Relaxed structures: I4/m Zr5Te4(110) on Fd-3m YIr2(100)

4 cells of Zr5Te4(110) on 4 of YIr2(100), with [001] along [001]; the film is strained by −1.7% and −2.9% in the plane and +2.1% along its normal. The learned potential PET-MAD placed the film on the substrate, for up to three pairs of terminations. DFT then relaxed up to 6 Å on each side of the interface, with the rest of the substrate held and the rest of the film rigid, and the same atoms of each slab alone.

The interface (56 Ir, 32 Te, 28 Y and 40 Zr atoms), relaxed in r2SCAN+rVV10:
156
Lattice="5.3129 5.3129 0 -10.6258 10.6258 0 0 0 40.32" pbc="T T F"
Y -0.001 2.655 6.573
Y -5.314 7.968 6.573
Y -0.001 7.968 6.573
Y -5.314 13.28 6.573
Ir -2.652 4.071 7.419
Ir 2.661 4.071 7.419
Ir -2.654 6.548 7.42
Ir 2.659 6.548 7.42
Ir -7.965 9.384 7.419
Ir -2.652 9.384 7.419
Ir -7.967 11.861 7.42
Ir -2.654 11.861 7.42
Y -0.003 5.31 8.474
Y 5.31 5.31 8.474
Y -5.316 10.623 8.474
Y -0.003 10.623 8.474
Ir -1.34 2.655 9.245
Ir 1.326 2.654 9.227
Ir -6.653 7.968 9.245
Ir -3.987 7.966 9.227
Ir -1.34 7.968 9.245
Ir 1.326 7.966 9.227
Ir -6.653 13.281 9.245
Ir -3.987 13.279 9.227
Y -2.658 5.312 10.259
Y 2.655 5.312 10.259
Y -7.971 10.625 10.259
Y -2.658 10.625 10.259
Ir 0 1.332 11.151
Ir 0.001 3.974 11.154
Ir -5.312 6.645 11.151
Ir 0 6.645 11.151
Ir -5.312 9.286 11.154
Ir 0.001 9.286 11.154
Ir -5.312 11.958 11.151
Ir -5.312 14.599 11.154
Y -2.657 2.657 12.108
Y 2.656 2.656 12.108
Y -7.969 7.969 12.108
Y -2.657 7.969 12.108
Ir -3.985 5.313 13.048
Ir -1.328 5.313 13.048
Ir 1.328 5.313 13.048
Ir 3.985 5.313 13.048
Ir -9.298 10.626 13.048
Ir -6.641 10.626 13.048
Ir -3.985 10.626 13.048
Ir -1.328 10.626 13.048
Y -0.017 2.675 13.978
Y -5.3 7.974 13.992
Y 0.017 7.975 14.014
Y -5.301 13.287 13.978
Ir 2.637 3.965 14.887
Ir -2.649 6.617 14.929
Ir -7.969 9.286 14.941
Ir -2.647 9.343 14.935
Ir -8.039 11.877 14.92
Ir -2.607 4.02 14.985
Ir 2.673 6.646 14.991
Ir -2.676 11.911 14.971
Y -5.329 5.356 15.872
Y 5.182 5.384 15.922
Y -5.327 10.594 15.887
Y 0.172 5.338 15.951
Ir -1.342 7.987 16.721
Ir -6.692 13.175 16.66
Ir 1.345 2.603 16.757
Ir -6.647 7.965 16.786
Ir -3.943 8.036 16.78
Ir 1.31 8.054 16.829
Ir -4.047 13.223 16.781
Ir -1.268 2.773 16.873
Y -2.591 5.415 17.77
Y -8.062 10.309 17.912
Y -2.642 10.728 17.983
Y 2.711 6.062 18.401
Ir -5.602 14.74 18.419
Ir -5.32 9.366 18.533
Ir 0.24 4.167 18.57
Ir -5.134 6.664 18.6
Ir -0.097 9.429 18.589
Ir -5.483 11.978 18.562
Ir -0.158 6.757 18.682
Ir 0.24 1.476 18.931
Zr 2.654 2.745 19.133
Zr -1.274 8.334 20.701
Te -1.213 5.358 20.775
Zr -4.201 5.592 20.798
Zr -5.24 15.066 20.837
Te 1.649 8.014 20.941
Te -7.718 9.426 20.977
Te -5.282 12.049 21.1
Te -0.023 1.851 21.617
Te -4.1 8.424 21.564
Te 2.532 4.419 21.657
Te -1.601 11.095 21.662
Zr 0.653 6.235 23.046
Zr -1.899 3.612 23.068
Zr -5.926 10.182 23.139
Zr -3.317 12.921 23.082
Zr -2.351 6.668 23.433
Zr 0.269 9.301 23.42
Zr -8.984 10.672 23.46
Zr -6.369 13.317 23.503
Zr 1.206 3.116 23.917
Zr 3.899 5.758 23.86
Zr -5.405 7.043 23.858
Zr -2.79 9.686 23.898
Te 2.051 7.546 25.247
Te -0.597 4.892 25.314
Te -7.235 8.846 25.322
Te -4.573 11.523 25.319
Te 0.363 1.273 26.036
Te 3.019 3.929 26.036
Zr -3.391 5.024 26.018
Zr -0.735 7.681 26.018
Te -3.622 7.914 26.036
Te -0.965 10.57 26.036
Zr -7.376 11.665 26.018
Zr -4.719 14.322 26.018
Te -2.505 4.105 28.663
Te 0.151 6.761 28.663
Zr -2.733 6.998 28.676
Zr -0.077 9.655 28.676
Te -6.49 10.746 28.663
Zr -9.374 10.983 28.676
Te -3.833 13.402 28.663
Zr -6.718 13.639 28.676
Te 1.132 3.142 29.452
Te 3.788 5.798 29.452
Te -5.509 7.127 29.452
Te -2.853 9.783 29.452
Zr -0.698 4.96 30.798
Zr 1.958 7.617 30.798
Zr -7.339 8.945 30.798
Zr -4.683 11.602 30.798
Zr -3.731 5.343 31.203
Zr -1.075 8 31.203
Zr -7.716 11.985 31.203
Zr -5.059 14.641 31.203
Zr -0.122 1.735 31.698
Zr 2.534 4.392 31.698
Zr -4.107 8.377 31.698
Zr -1.451 11.033 31.698
Te -1.935 3.544 33.054
Te 0.721 6.2 33.054
Te -5.92 10.185 33.054
Te -3.264 12.841 33.054
Zr -2.099 6.366 33.503
Zr 0.557 9.023 33.503
Zr -8.74 10.351 33.503
Zr -6.084 13.007 33.503
Te 1.7 2.568 33.831
Te 4.357 5.224 33.831
Te -4.941 6.553 33.831
Te -2.284 9.209 33.831

The strained slab of I4/m Zr5Te4(110) alone (32 Te and 40 Zr atoms), relaxed in r2SCAN+rVV10:
72
Lattice="5.3129 5.3129 0 -10.6258 10.6258 0 0 0 26.88" pbc="T T F"
Te -1.204 5.475 6.981
Te 1.452 8.132 6.981
Te -7.845 9.46 6.981
Te -5.189 12.116 6.981
Zr -4.064 5.679 7.279
Zr -1.407 8.335 7.279
Zr -8.048 12.32 7.279
Zr -5.392 14.976 7.279
Te -0.231 1.847 7.731
Te 2.425 4.503 7.731
Te -4.216 8.488 7.731
Te -1.56 11.144 7.731
Zr -2.01 3.624 9.13
Zr 0.647 6.28 9.13
Zr -5.994 10.265 9.13
Zr -3.338 12.922 9.13
Zr -2.424 6.697 9.586
Zr 0.232 9.353 9.586
Zr -9.065 10.681 9.586
Zr -6.409 13.338 9.586
Zr 1.163 3.109 9.979
Zr 3.819 5.766 9.979
Zr -5.479 7.094 9.979
Zr -2.822 9.75 9.979
Te -0.639 4.909 11.36
Te 2.018 7.566 11.36
Te -7.28 8.894 11.36
Te -4.624 11.55 11.36
Te 0.32 1.298 12.13
Te 2.976 3.954 12.13
Zr -3.434 5.049 12.111
Zr -0.778 7.706 12.111
Te -3.665 7.939 12.13
Te -1.008 10.595 12.13
Zr -7.419 11.69 12.111
Zr -4.762 14.347 12.111
Te -2.548 4.13 14.756
Te 0.108 6.786 14.756
Zr -2.776 7.023 14.77
Zr -0.12 9.68 14.77
Te -6.533 10.771 14.756
Zr -9.417 11.008 14.77
Te -3.876 13.427 14.756
Zr -6.761 13.665 14.77
Te 1.089 3.167 15.545
Te 3.745 5.824 15.545
Te -5.552 7.152 15.545
Te -2.896 9.808 15.545
Zr -0.741 4.986 16.892
Zr 1.915 7.642 16.892
Zr -7.382 8.97 16.892
Zr -4.726 11.627 16.892
Zr -3.774 5.369 17.296
Zr -1.118 8.025 17.296
Zr -7.759 12.01 17.296
Zr -5.102 14.666 17.296
Zr -0.165 1.76 17.792
Zr 2.491 4.417 17.792
Zr -4.15 8.402 17.792
Zr -1.494 11.058 17.792
Te -1.978 3.569 19.147
Te 0.678 6.225 19.147
Te -5.963 10.21 19.147
Te -3.307 12.867 19.147
Zr -2.142 6.391 19.596
Zr 0.514 9.048 19.596
Zr -8.783 10.376 19.596
Zr -6.127 13.033 19.596
Te 1.657 2.593 19.924
Te 4.314 5.25 19.924
Te -4.984 6.578 19.924
Te -2.327 9.234 19.924

The interface (56 Ir, 32 Te, 28 Y and 40 Zr atoms), relaxed in r2SCAN+rVV10:
156
Lattice="5.3129 5.3129 0 -10.6258 10.6258 0 0 0 40.96" pbc="T T F"
Ir -2.65 6.319 6.785
Ir 2.663 6.319 6.785
Ir -7.963 11.631 6.785
Ir -2.65 11.631 6.785
Y 0.003 5.204 7.338
Y -5.31 10.517 7.338
Y 0.003 10.517 7.338
Y -5.31 15.83 7.338
Ir -1.358 2.605 8.337
Ir 1.366 2.599 8.338
Ir -6.671 7.918 8.337
Ir -3.947 7.912 8.338
Ir -1.358 7.918 8.337
Ir 1.366 7.912 8.338
Ir -6.671 13.231 8.337
Ir -3.947 13.225 8.338
Y -2.651 5.206 9.267
Y 2.662 5.206 9.267
Y -7.964 10.519 9.267
Y -2.651 10.519 9.267
Ir 0.006 3.998 10.139
Ir -5.307 9.311 10.139
Ir 0.006 9.311 10.139
Ir -5.307 14.624 10.139
Ir 0.003 1.313 10.154
Ir -5.309 6.625 10.154
Ir 0.003 6.625 10.154
Ir -5.309 11.938 10.154
Y -2.654 7.932 11.12
Y 2.659 7.932 11.12
Y -7.967 13.245 11.12
Y -2.654 13.244 11.12
Ir -3.985 5.313 12.064
Ir -1.328 5.313 12.064
Ir 1.328 5.313 12.064
Ir 3.985 5.313 12.064
Ir -9.298 10.626 12.064
Ir -6.641 10.626 12.064
Ir -3.985 10.626 12.064
Ir -1.328 10.626 12.064
Y 0 2.656 13.004
Y -5.313 7.969 13.004
Y 0 7.969 13.004
Y -5.313 13.282 13.004
Ir -2.658 3.967 13.912
Ir -2.657 6.614 13.949
Ir -7.99 9.306 13.938
Ir -2.638 11.943 13.94
Ir 2.643 3.977 13.968
Ir 2.683 6.636 13.954
Ir -2.665 9.295 13.951
Ir -7.972 11.947 13.964
Y -5.28 10.651 14.842
Y -5.29 5.321 14.876
Y 0.059 5.278 14.874
Y -10.594 10.634 14.88
Ir -1.284 7.93 15.766
Ir 1.354 7.941 15.842
Ir -6.623 7.999 15.786
Ir -4.003 8.004 15.804
Ir -3.976 13.276 15.81
Ir -1.341 2.643 15.879
Ir 1.332 2.65 15.893
Ir -6.624 13.283 15.864
Y -2.561 5.244 16.656
Y -7.86 10.588 16.704
Y -2.61 10.675 16.71
Y 2.777 5.359 16.788
Ir 0.08 6.606 17.631
Ir -0.015 9.36 17.647
Ir -5.18 14.697 17.617
Ir -0.014 1.346 17.745
Ir 0.051 4.027 17.703
Ir -5.215 9.331 17.674
Ir -5.187 11.912 17.68
Ir -5.603 6.753 17.808
Y -2.472 7.906 18.427
Y -7.871 13.257 18.543
Y 2.59 8.021 18.79
Y -2.773 13.308 18.852
Ir -3.833 5.561 19.191
Ir 1.58 5.237 19.363
Ir -9.077 10.692 19.372
Ir -3.765 10.452 19.468
Zr -1.154 10.605 19.99
Zr 0.114 1.526 21.061
Zr -3.99 8.045 21.132
Te -1.061 7.87 21.332
Te -7.562 11.798 21.305
Te -5.077 14.457 21.278
Zr 2.681 4.082 21.42
Te -3.508 5.122 21.609
Te 2.629 6.896 21.964
Te -6.701 7.979 21.958
Te -0.083 4.22 22.082
Te -3.928 10.823 22.073
Zr -8.488 9.929 23.389
Zr 0.781 8.601 23.523
Zr -5.785 12.605 23.453
Zr -1.77 6.048 23.586
Zr 1.706 2.37 23.835
Zr 4.428 5.118 23.823
Zr -4.893 6.394 23.863
Zr -2.247 9.045 23.871
Zr -5.303 9.394 24.197
Zr -1.319 2.804 24.296
Zr 1.373 5.482 24.273
Zr -2.637 12.108 24.297
Te -7.11 11.236 25.634
Te -3.122 4.609 25.718
Te -4.449 13.922 25.663
Te -0.423 7.267 25.793
Zr 0.728 0.767 26.413
Zr 3.384 3.423 26.413
Te 0.497 3.656 26.431
Te 3.154 6.313 26.431
Zr -3.257 7.408 26.413
Te -6.144 7.641 26.431
Zr -0.6 10.064 26.413
Te -3.487 10.297 26.431
Zr 1.386 2.741 29.071
Zr 4.043 5.397 29.071
Te -2.371 6.488 29.057
Zr -5.255 6.726 29.071
Te 0.286 9.145 29.057
Zr -2.599 9.382 29.071
Te -9.012 10.473 29.057
Te -6.355 13.129 29.057
Te -1.39 2.869 29.847
Te 1.266 5.526 29.847
Te -5.375 9.51 29.847
Te -2.718 12.167 29.847
Zr -3.22 4.688 31.193
Zr -0.564 7.344 31.193
Zr -7.205 11.329 31.193
Zr -4.548 13.985 31.193
Zr 0.388 1.086 31.597
Zr 3.044 3.743 31.597
Zr -3.597 7.727 31.597
Zr -0.94 10.384 31.597
Zr 0.012 4.119 32.093
Zr 2.669 6.776 32.093
Zr -6.629 8.104 32.093
Zr -3.973 10.76 32.093
Te -1.801 5.928 33.448
Te 0.855 8.584 33.448
Te -8.442 9.912 33.448
Te -5.786 12.569 33.448
Zr 2.02 2.109 33.897
Zr 4.677 4.765 33.897
Zr -4.621 6.093 33.897
Zr -1.965 8.75 33.897
Te -0.822 2.295 34.225
Te 1.835 4.952 34.225
Te -4.806 8.936 34.225
Te -2.15 11.593 34.225

The interface (56 Ir, 32 Te, 28 Y and 40 Zr atoms), relaxed in r2SCAN+rVV10:
156
Lattice="5.3129 5.3129 0 -10.6258 10.6258 0 0 0 40.32" pbc="T T F"
Ir -2.656 4.032 6.68
Ir 2.657 4.032 6.68
Ir -2.658 6.582 6.673
Ir 2.655 6.582 6.673
Ir -7.968 9.345 6.68
Ir -2.655 9.345 6.68
Ir -7.971 11.895 6.673
Ir -2.658 11.895 6.673
Y -0.002 0.003 7.259
Y -5.315 5.316 7.259
Y -0.002 5.316 7.259
Y -5.315 10.629 7.259
Ir -1.291 2.658 8.395
Ir 1.286 2.655 8.388
Ir -6.604 7.97 8.395
Ir -4.027 7.968 8.388
Ir -1.291 7.97 8.395
Ir 1.286 7.968 8.388
Ir -6.604 13.283 8.395
Ir -4.027 13.281 8.388
Y -2.656 5.315 9.28
Y 2.657 5.315 9.28
Y -7.969 10.627 9.28
Y -2.656 10.627 9.28
Ir 0.001 1.296 10.248
Ir 0.002 4.014 10.249
Ir -5.312 6.608 10.248
Ir 0.001 6.608 10.248
Ir -5.311 9.327 10.249
Ir 0.002 9.327 10.249
Ir -5.312 11.921 10.248
Ir -5.311 14.639 10.249
Y -2.657 2.657 11.186
Y 2.656 2.657 11.186
Y -7.97 7.97 11.186
Y -2.657 7.97 11.186
Ir -3.985 5.313 12.152
Ir -1.328 5.313 12.152
Ir 1.328 5.313 12.152
Ir 3.985 5.313 12.152
Ir -9.298 10.626 12.152
Ir -6.641 10.626 12.152
Ir -3.985 10.626 12.152
Ir -1.328 10.626 12.152
Y 0 2.656 13.092
Y -5.313 7.969 13.092
Y 0 7.969 13.092
Y -5.313 13.282 13.092
Ir 2.728 3.964 14.003
Ir 2.615 6.653 14.024
Ir -8.009 9.285 14.042
Ir -2.653 9.273 14.01
Ir -7.944 11.964 14.043
Ir -2.677 11.951 14.013
Ir -2.698 3.98 14.066
Ir -2.616 6.652 14.07
Y -5.281 5.295 14.925
Y -0.033 5.315 14.903
Y -10.584 10.616 14.908
Y -5.352 10.635 14.931
Ir -6.615 7.944 15.816
Ir -1.285 2.632 15.859
Ir 1.332 2.713 15.894
Ir -4.01 7.952 15.912
Ir 1.31 7.945 16.006
Ir -1.329 7.99 16.038
Ir -4.011 13.231 15.974
Ir -6.642 13.283 16.048
Y 2.65 5.283 16.564
Y -2.659 10.522 16.596
Y -2.656 5.287 16.819
Y -7.981 10.678 16.799
Ir 0.108 1.172 17.655
Ir -5.322 6.348 17.672
Ir -5.418 9.407 17.714
Ir -0.008 4.028 17.756
Ir -0.143 6.543 17.827
Ir -5.262 14.646 17.908
Ir -5.407 11.945 18.011
Ir 0.282 9.201 18.148
Y -2.482 13.104 18.303
Y -2.335 2.38 18.467
Y 2.529 2.875 18.587
Y -3.23 8.054 18.666
Zr -0.661 7.049 20.358
Zr -5.016 13.578 20.357
Zr -3.82 4.339 20.48
Zr -7.562 10.784 20.467
Te -0.766 4.11 20.59
Te -4.668 10.631 20.589
Te 2.049 6.595 20.987
Te -7.343 7.981 21.084
Te 0.355 0.355 21.51
Te -3.569 7.013 21.538
Te -1.12 9.666 21.571
Te -7.654 13.571 21.575
Zr -1.423 2.257 22.922
Zr 1.054 4.767 22.924
Zr -5.413 8.881 22.971
Zr -2.933 11.413 22.991
Zr -1.911 5.227 23.33
Zr 0.746 7.933 23.325
Zr -5.89 11.849 23.317
Zr -8.568 9.24 23.391
Zr -4.96 5.649 23.756
Zr -2.304 8.281 23.805
Zr -8.952 12.25 23.782
Zr -6.266 14.928 23.756
Te 2.52 6.122 25.09
Te -6.775 7.44 25.15
Te -0.129 3.451 25.214
Te -4.117 10.085 25.248
Zr -2.928 3.596 25.904
Zr -0.272 6.252 25.904
Te -3.159 6.485 25.922
Te -0.502 9.142 25.922
Zr -6.913 10.237 25.904
Te -9.8 10.47 25.922
Zr -4.256 12.893 25.904
Te -7.143 13.126 25.922
Te -2.042 2.676 28.549
Te 0.614 5.332 28.549
Te -6.027 9.317 28.549
Te -3.37 11.973 28.549
Zr -2.27 5.57 28.562
Zr 0.387 8.226 28.562
Zr -8.911 9.554 28.562
Zr -6.255 12.211 28.562
Te 1.595 1.713 29.338
Te 4.252 4.37 29.338
Te -5.046 5.698 29.338
Te -2.389 8.354 29.338
Zr -0.235 3.532 30.684
Zr 2.421 6.188 30.684
Zr -6.876 7.516 30.684
Zr -4.22 10.173 30.684
Zr -3.268 3.915 31.089
Zr -0.612 6.571 31.089
Zr -7.253 10.556 31.089
Zr -4.596 13.212 31.089
Zr -3.644 6.948 31.585
Zr -0.987 9.604 31.585
Zr -10.285 10.933 31.585
Zr -7.629 13.589 31.585
Te -1.472 2.115 32.94
Te 1.184 4.771 32.94
Te -5.457 8.756 32.94
Te -2.8 11.413 32.94
Zr -1.636 4.938 33.389
Zr 1.021 7.594 33.389
Zr -8.277 8.922 33.389
Zr -5.62 11.579 33.389
Te -4.478 5.124 33.717
Te -1.821 7.78 33.717
Te -8.462 11.765 33.717
Te -5.806 14.422 33.717
